Relaxed structures: Te2As2Se

In a sheet of Te2As2Se, one Te atom in 24 was replaced by Sc, Sb or Bi. All runs used one cell of 60 atoms, in which the atoms and the in-plane lattice relaxed.

A sheet of Te2As2Se, relaxed in HSE06 (VASP):
60
Lattice="-11.7979 -6.8115 0 11.7979 -6.8115 0 0 0 19.7127" pbc="T T F"
Te 0 -11.353 6.585
Te -5.899 -7.947 6.585
Te -1.966 -7.947 6.585
Te 1.966 -7.947 6.585
Te 5.899 -7.947 6.585
Te -7.865 -4.541 6.585
Te -3.933 -4.541 6.585
Te 0 -4.541 6.585
Te 3.933 -4.541 6.585
Te 7.865 -4.541 6.585
Te -1.966 -1.135 6.585
Te 1.966 -1.135 6.585
As -3.933 -9.082 8.184
As 0 -9.082 8.184
As 3.933 -9.082 8.184
As -9.832 -5.676 8.184
As -5.899 -5.676 8.184
As -1.966 -5.676 8.184
As 1.966 -5.676 8.184
As 5.899 -5.676 8.184
As 9.832 -5.676 8.184
As -3.933 -2.271 8.184
As 0 -2.271 8.184
As 3.933 -2.271 8.184
Se -1.966 -10.217 9.856
Se 1.966 -10.217 9.856
Se -7.865 -6.812 9.856
Se -3.933 -6.812 9.856
Se 0 -6.812 9.856
Se 3.933 -6.812 9.856
Se 7.865 -6.812 9.856
Se -5.899 -3.406 9.856
Se -1.966 -3.406 9.856
Se 1.966 -3.406 9.856
Se 5.899 -3.406 9.856
Se 0 0 9.856
As 0 -11.353 11.529
As -5.899 -7.947 11.529
As -1.966 -7.947 11.529
As 1.966 -7.947 11.529
As 5.899 -7.947 11.529
As -7.865 -4.541 11.529
As -3.933 -4.541 11.529
As 0 -4.541 11.529
As 3.933 -4.541 11.529
As 7.865 -4.541 11.529
As -1.966 -1.135 11.529
As 1.966 -1.135 11.529
Te -3.933 -9.082 13.128
Te 0 -9.082 13.128
Te 3.933 -9.082 13.128
Te -9.832 -5.676 13.128
Te -5.899 -5.676 13.128
Te -1.966 -5.676 13.128
Te 1.966 -5.676 13.128
Te 5.899 -5.676 13.128
Te 9.832 -5.676 13.128
Te -3.933 -2.271 13.128
Te 0 -2.271 13.128
Te 3.933 -2.271 13.128

A sheet of Te2As2Se, relaxed in HISS (our DFT code):
60
Lattice="-11.7911 -6.8076 0 11.7911 -6.8076 0 0 0 19.7127" pbc="T T F"
Te 0 -11.346 6.596
Te -5.896 -7.942 6.596
Te -1.965 -7.942 6.596
Te 1.965 -7.942 6.596
Te 5.896 -7.942 6.596
Te -7.861 -4.538 6.596
Te -3.93 -4.538 6.596
Te 0 -4.538 6.596
Te 3.93 -4.538 6.596
Te 7.861 -4.538 6.596
Te -1.965 -1.135 6.596
Te 1.965 -1.135 6.596
As -3.93 -9.077 8.177
As 0 -9.077 8.177
As 3.93 -9.077 8.177
As -9.826 -5.673 8.177
As -5.896 -5.673 8.177
As -1.965 -5.673 8.177
As 1.965 -5.673 8.177
As 5.896 -5.673 8.177
As 9.826 -5.673 8.177
As -3.93 -2.269 8.177
As 0 -2.269 8.177
As 3.93 -2.269 8.177
Se -1.965 -10.211 9.856
Se 1.965 -10.211 9.856
Se -7.861 -6.808 9.856
Se -3.93 -6.808 9.856
Se 0 -6.808 9.856
Se 3.93 -6.808 9.856
Se 7.861 -6.808 9.856
Se -5.896 -3.404 9.856
Se -1.965 -3.404 9.856
Se 1.965 -3.404 9.856
Se 5.896 -3.404 9.856
Se 0 0 9.856
As 0 -11.346 11.536
As -5.896 -7.942 11.536
As -1.965 -7.942 11.536
As 1.965 -7.942 11.536
As 5.896 -7.942 11.536
As -7.861 -4.538 11.536
As -3.93 -4.538 11.536
As 0 -4.538 11.536
As 3.93 -4.538 11.536
As 7.861 -4.538 11.536
As -1.965 -1.135 11.536
As 1.965 -1.135 11.536
Te -3.93 -9.077 13.117
Te 0 -9.077 13.117
Te 3.93 -9.077 13.117
Te -9.826 -5.673 13.117
Te -5.896 -5.673 13.117
Te -1.965 -5.673 13.117
Te 1.965 -5.673 13.117
Te 5.896 -5.673 13.117
Te 9.826 -5.673 13.117
Te -3.93 -2.269 13.117
Te 0 -2.269 13.117
Te 3.93 -2.269 13.117

Sc substituting for Te in a sheet of Te2As2Se, 1 in 24, spin-polarized, relaxed in r2SCAN (our DFT code) (doubtful: the cells may differ in a second way, such as a distortion that only some of them made, so their differences needn't come from the stated change):
60
Lattice="-11.9719 -6.912 0 11.9719 -6.912 0 0 0 19.7127" pbc="T T F"
Te -3.71 -11.578 6.299
Te 3.71 -11.578 6.299
Sc 0 -11.52 6.32
Te -1.805 -8.278 6.299
Te 1.805 -8.278 6.299
Te -10.067 -7.792 6.299
Te 10.067 -7.792 6.299
Te -5.809 -8.166 6.448
Te 5.809 -8.166 6.448
Te 0 -4.404 6.448
Te -3.991 -4.608 6.535
Te 3.991 -4.608 6.535
As -3.826 -9.311 7.748
As 3.826 -9.311 7.748
As 0 -2.114 7.748
As -1.887 -12.61 7.937
As 1.887 -12.61 7.937
As 0 -9.341 7.937
As -5.743 -5.897 8.256
As 5.743 -5.897 8.256
As -1.999 -5.481 8.256
As 1.999 -5.481 8.256
As -4.231 -2.446 8.256
As 4.231 -2.446 8.256
Se -3.977 -6.835 9.668
Se 3.977 -6.835 9.668
Se -5.926 -3.507 9.668
Se -2.069 -3.483 9.668
Se 2.069 -3.483 9.668
Se 5.926 -3.507 9.668
Se -7.839 -6.994 10.014
Se 7.839 -6.994 10.014
Se 0 -6.748 10.014
Se 0 -13.729 10.153
Se -1.913 -10.416 10.153
Se 1.913 -10.416 10.153
As 0 -11.52 11.388
As -6.227 -7.925 11.553
As 6.227 -7.925 11.553
As 0 -4.887 11.553
As -3.991 -4.608 11.559
As 3.991 -4.608 11.559
As -3.835 -11.469 11.824
As 3.835 -11.469 11.824
As -1.962 -8.224 11.824
As 1.962 -8.224 11.824
As -10.099 -7.955 11.824
As 10.099 -7.955 11.824
Te -5.931 -5.75 13.198
Te 5.931 -5.75 13.198
Te -2.031 -5.718 13.198
Te 2.031 -5.718 13.198
Te -4.01 -2.356 13.198
Te 4.01 -2.356 13.198
Te -3.818 -9.316 13.449
Te 3.818 -9.316 13.449
Te 0 -9.093 13.37
Te -9.87 -5.822 13.37
Te 9.87 -5.822 13.37
Te 0 -2.105 13.449

Sc substituting for Te in a sheet of Te2As2Se, 1 in 24, spin-polarized, relaxed in PBEsol (our DFT code):
60
Lattice="-11.7044 -6.7575 0 11.7044 -6.7575 0 0 0 19.7127" pbc="T T F"
Sc 0 -11.263 6.421
Te -3.755 -11.27 6.546
Te 3.755 -11.27 6.546
Te -1.871 -8.006 6.546
Te 1.871 -8.006 6.546
Te -9.82 -7.754 6.546
Te 9.82 -7.754 6.546
Te -5.814 -7.906 6.567
Te 5.814 -7.906 6.567
Te -3.901 -4.505 6.578
Te 0 -4.46 6.567
Te 3.901 -4.505 6.578
As -1.812 -12.309 8.122
As 1.812 -12.309 8.122
As 0 -9.17 8.122
As -7.753 -9.013 8.223
As -3.877 -9.024 8.17
As 3.877 -9.024 8.17
As 7.753 -9.013 8.223
As -5.825 -5.673 8.223
As 5.825 -5.673 8.223
As -1.928 -5.587 8.223
As 1.928 -5.587 8.223
As 0 -2.225 8.17
Se -3.92 -6.746 9.803
Se 3.92 -6.746 9.803
Se -5.833 -3.369 9.803
Se -1.952 -3.401 9.803
Se 1.952 -3.401 9.803
Se 5.833 -3.369 9.803
Se -7.749 -6.788 9.899
Se 7.749 -6.788 9.899
Se 0 -6.696 9.899
Se -1.964 -10.128 9.955
Se 1.964 -10.128 9.955
Se 0 -0.016 9.955
As 0 -11.263 11.519
As -5.945 -7.83 11.467
As 5.945 -7.83 11.467
As 0 -4.612 11.467
As -3.901 -4.505 11.547
As 3.901 -4.505 11.547
As -3.869 -11.232 11.556
As 3.869 -11.232 11.556
As -1.961 -7.927 11.556
As 1.961 -7.927 11.556
As -1.908 -1.113 11.556
As 1.908 -1.113 11.556
Te -7.787 -9.018 13.151
Te -3.895 -9.014 13.165
Te 0 -8.981 13.162
Te 3.895 -9.014 13.165
Te 7.787 -9.018 13.151
Te -9.728 -5.646 13.162
Te -5.837 -5.641 13.151
Te -1.949 -5.613 13.151
Te 1.949 -5.613 13.151
Te 5.837 -5.641 13.151
Te 9.728 -5.646 13.162
Te 0 -2.246 13.165

Sb substituting for Te in a sheet of Te2As2Se, 1 in 24, relaxed in r2SCAN (our DFT code) (doubtful: the cells may differ in a second way, such as a distortion that only some of them made, so their differences needn't come from the stated change):
60
Lattice="-11.9058 -6.8738 0 11.9058 -6.8738 0 0 0 19.7127" pbc="T T F"
Sb 0 -11.456 6.212
Te -9.908 -8.009 6.398
Te -1.968 -8.013 6.398
Te 1.968 -8.013 6.398
Te 9.908 -8.009 6.398
Te -7.939 -4.599 6.398
Te 7.939 -4.599 6.398
Te -5.875 -8.064 6.509
Te 5.875 -8.064 6.509
Te 0 -4.493 6.509
Te -3.969 -4.583 6.567
Te 3.969 -4.583 6.567
As -1.946 -12.58 7.727
As 1.946 -12.58 7.727
As 0 -9.21 7.727
As -3.954 -9.173 7.967
As 3.954 -9.173 7.967
As 0 -2.274 7.967
As -5.818 -5.766 8.262
As 5.818 -5.766 8.262
As -2.019 -5.592 8.262
As 2.019 -5.592 8.262
As -4.069 -2.389 8.262
As 4.069 -2.389 8.262
Se -3.974 -6.832 9.726
Se 3.974 -6.832 9.726
Se -5.914 -3.453 9.726
Se -2.018 -3.463 9.726
Se 2.018 -3.463 9.726
Se 5.914 -3.453 9.726
Se -7.847 -6.926 9.982
Se 7.847 -6.926 9.982
Se 0 -6.769 9.982
Se 0 -13.665 10.103
Se -1.913 -10.352 10.103
Se 1.913 -10.352 10.103
As 0 -11.456 11.397
As -6.178 -7.889 11.522
As 6.178 -7.889 11.522
As 0 -4.843 11.522
As -3.969 -4.583 11.635
As 3.969 -4.583 11.635
As -3.829 -11.4 11.73
As 3.829 -11.4 11.73
As -1.964 -8.169 11.73
As 1.964 -8.169 11.73
As -10.041 -7.927 11.73
As 10.041 -7.927 11.73
Te -5.919 -5.735 13.21
Te -1.995 -5.695 13.21
Te 1.995 -5.695 13.21
Te 5.919 -5.735 13.21
Te -3.991 -2.317 13.21
Te 3.991 -2.317 13.21
Te 0 -9.072 13.306
Te -9.841 -5.775 13.306
Te 9.841 -5.775 13.306
Te -3.849 -9.234 13.355
Te 3.849 -9.234 13.355
Te 0 -2.153 13.355

Sb substituting for Te in a sheet of Te2As2Se, 1 in 24, relaxed in PBEsol (our DFT code):
60
Lattice="-11.7102 -6.7609 0 11.7102 -6.7609 0 0 0 19.7127" pbc="T T F"
Sb 0 -11.268 6.459
Te -3.901 -11.265 6.562
Te 3.901 -11.265 6.562
Te -5.846 -7.893 6.582
Te -1.953 -7.892 6.562
Te 1.953 -7.892 6.562
Te 5.846 -7.893 6.582
Te -3.903 -4.507 6.58
Te 0 -4.497 6.582
Te 3.903 -4.507 6.58
Te -1.948 -1.126 6.562
Te 1.948 -1.126 6.562
As -1.898 -12.364 8.078
As 1.898 -12.364 8.078
As 0 -9.076 8.078
As -7.797 -9.015 8.214
As -3.904 -9.014 8.213
As 3.904 -9.014 8.213
As 7.797 -9.015 8.214
As -5.85 -5.642 8.214
As -1.947 -5.626 8.214
As 1.947 -5.626 8.214
As 5.85 -5.642 8.214
As 0 -2.254 8.213
Se 0 -13.517 9.876
Se -5.853 -10.138 9.851
Se -1.948 -10.144 9.876
Se 1.948 -10.144 9.876
Se 5.853 -10.138 9.851
Se -7.771 -6.782 9.893
Se -3.905 -6.765 9.851
Se 3.905 -6.765 9.851
Se 7.771 -6.782 9.893
Se 0 -6.719 9.893
Se -1.947 -3.38 9.851
Se 1.947 -3.38 9.851
As 0 -11.268 11.498
As -3.89 -11.244 11.525
As 3.89 -11.244 11.525
As -5.915 -7.853 11.493
As -1.966 -7.911 11.525
As 1.966 -7.911 11.525
As 5.915 -7.853 11.493
As 0 -4.577 11.493
As -1.924 -1.128 11.525
As 1.924 -1.128 11.525
As -3.903 -4.507 11.559
As 3.903 -4.507 11.559
Te 0 -9.011 13.141
Te -9.755 -5.636 13.141
Te 9.755 -5.636 13.141
Te -7.81 -9.01 13.155
Te -3.893 -9.021 13.158
Te 3.893 -9.021 13.158
Te 7.81 -9.01 13.155
Te -5.861 -5.633 13.155
Te -1.95 -5.639 13.155
Te 1.95 -5.639 13.155
Te 5.861 -5.633 13.155
Te 0 -2.241 13.158

Bi substituting for Te in a sheet of Te2As2Se, 1 in 24, relaxed in r2SCAN (our DFT code) (doubtful: the cells may differ in a second way, such as a distortion that only some of them made, so their differences needn't come from the stated change):
60
Lattice="-11.8938 -6.8669 0 11.8938 -6.8669 0 0 0 19.7127" pbc="T T F"
Bi 0 -11.445 6.105
Te -2 -7.961 6.431
Te 2 -7.961 6.431
Te -7.877 -4.587 6.431
Te 7.877 -4.587 6.431
Te -2.017 -1.185 6.431
Te 2.017 -1.185 6.431
Te -3.965 -4.578 6.547
Te 3.965 -4.578 6.547
Te -5.914 -8.031 6.554
Te 5.914 -8.031 6.554
Te 0 -4.539 6.554
As 0 -9.142 7.699
As -9.9 -5.729 7.699
As 9.9 -5.729 7.699
As -4.086 -9.086 8.225
As 4.086 -9.086 8.225
As -5.922 -5.704 8.183
As -2.01 -5.71 8.183
As 2.01 -5.71 8.183
As 5.922 -5.704 8.183
As 0 -2.43 8.225
As -3.961 -2.32 8.183
As 3.961 -2.32 8.183
Se -5.928 -10.269 9.745
Se 5.928 -10.269 9.745
Se -3.982 -6.899 9.745
Se 3.982 -6.899 9.745
Se -1.946 -3.432 9.745
Se 1.946 -3.432 9.745
Se -7.859 -6.907 9.933
Se 7.859 -6.907 9.933
Se 0 -6.786 9.933
Se 0 -13.681 10.104
Se -1.937 -10.327 10.104
Se 1.937 -10.327 10.104
As -6.139 -7.901 11.495
As 6.139 -7.901 11.495
As 0 -4.8 11.495
As -3.824 -11.367 11.634
As 0 -11.445 11.554
As 3.824 -11.367 11.634
As -1.98 -8.172 11.634
As 1.98 -8.172 11.634
As -10.05 -7.928 11.634
As 10.05 -7.928 11.634
As -3.965 -4.578 11.814
As 3.965 -4.578 11.814
Te -7.894 -9.153 13.238
Te 7.894 -9.153 13.238
Te -5.932 -5.754 13.238
Te 5.932 -5.754 13.238
Te -1.962 -5.694 13.238
Te 1.962 -5.694 13.238
Te -3.888 -9.2 13.267
Te 3.888 -9.2 13.267
Te 0 -9.086 13.263
Te -9.851 -5.757 13.263
Te 9.851 -5.757 13.263
Te 0 -2.201 13.267

Bi substituting for Te in a sheet of Te2As2Se, 1 in 24, relaxed in PBEsol (our DFT code):
60
Lattice="-11.7286 -6.7715 0 11.7286 -6.7715 0 0 0 19.7127" pbc="T T F"
Bi 0 -11.286 6.36
Te -9.771 -7.899 6.572
Te -5.856 -7.905 6.59
Te -1.953 -7.898 6.572
Te 1.953 -7.898 6.572
Te 5.856 -7.905 6.59
Te 9.771 -7.899 6.572
Te -7.818 -4.517 6.572
Te -3.91 -4.514 6.588
Te 0 -4.504 6.59
Te 3.91 -4.514 6.588
Te 7.818 -4.517 6.572
As -1.92 -12.394 8.092
As 1.92 -12.394 8.092
As 0 -9.069 8.092
As -7.8 -9.032 8.221
As -3.904 -9.032 8.215
As 3.904 -9.032 8.215
As 7.8 -9.032 8.221
As -5.852 -5.658 8.221
As 5.852 -5.658 8.221
As -1.948 -5.625 8.221
As 1.948 -5.625 8.221
As 0 -2.251 8.215
Se 0 -13.535 9.869
Se -5.859 -10.156 9.857
Se -1.948 -10.161 9.869
Se 1.948 -10.161 9.869
Se 5.859 -10.156 9.857
Se -7.777 -6.796 9.893
Se -3.908 -6.776 9.857
Se 3.908 -6.776 9.857
Se 7.777 -6.796 9.893
Se 0 -6.722 9.893
Se -1.951 -3.382 9.857
Se 1.951 -3.382 9.857
As -3.894 -11.261 11.522
As 0 -11.286 11.498
As 3.894 -11.261 11.522
As -5.923 -7.866 11.494
As -1.969 -7.926 11.522
As 1.969 -7.926 11.522
As 5.923 -7.866 11.494
As 0 -4.582 11.494
As -1.925 -1.128 11.522
As 1.925 -1.128 11.522
As -3.91 -4.514 11.552
As 3.91 -4.514 11.552
Te 0 -9.027 13.134
Te -1.954 -5.654 13.149
Te 1.954 -5.654 13.149
Te -9.773 -5.644 13.134
Te -5.875 -5.638 13.149
Te 5.875 -5.638 13.149
Te 9.773 -5.644 13.134
Te -3.9 -2.251 13.149
Te 3.9 -2.251 13.149
Te -3.898 -9.035 13.151
Te 3.898 -9.035 13.151
Te 0 -2.244 13.151
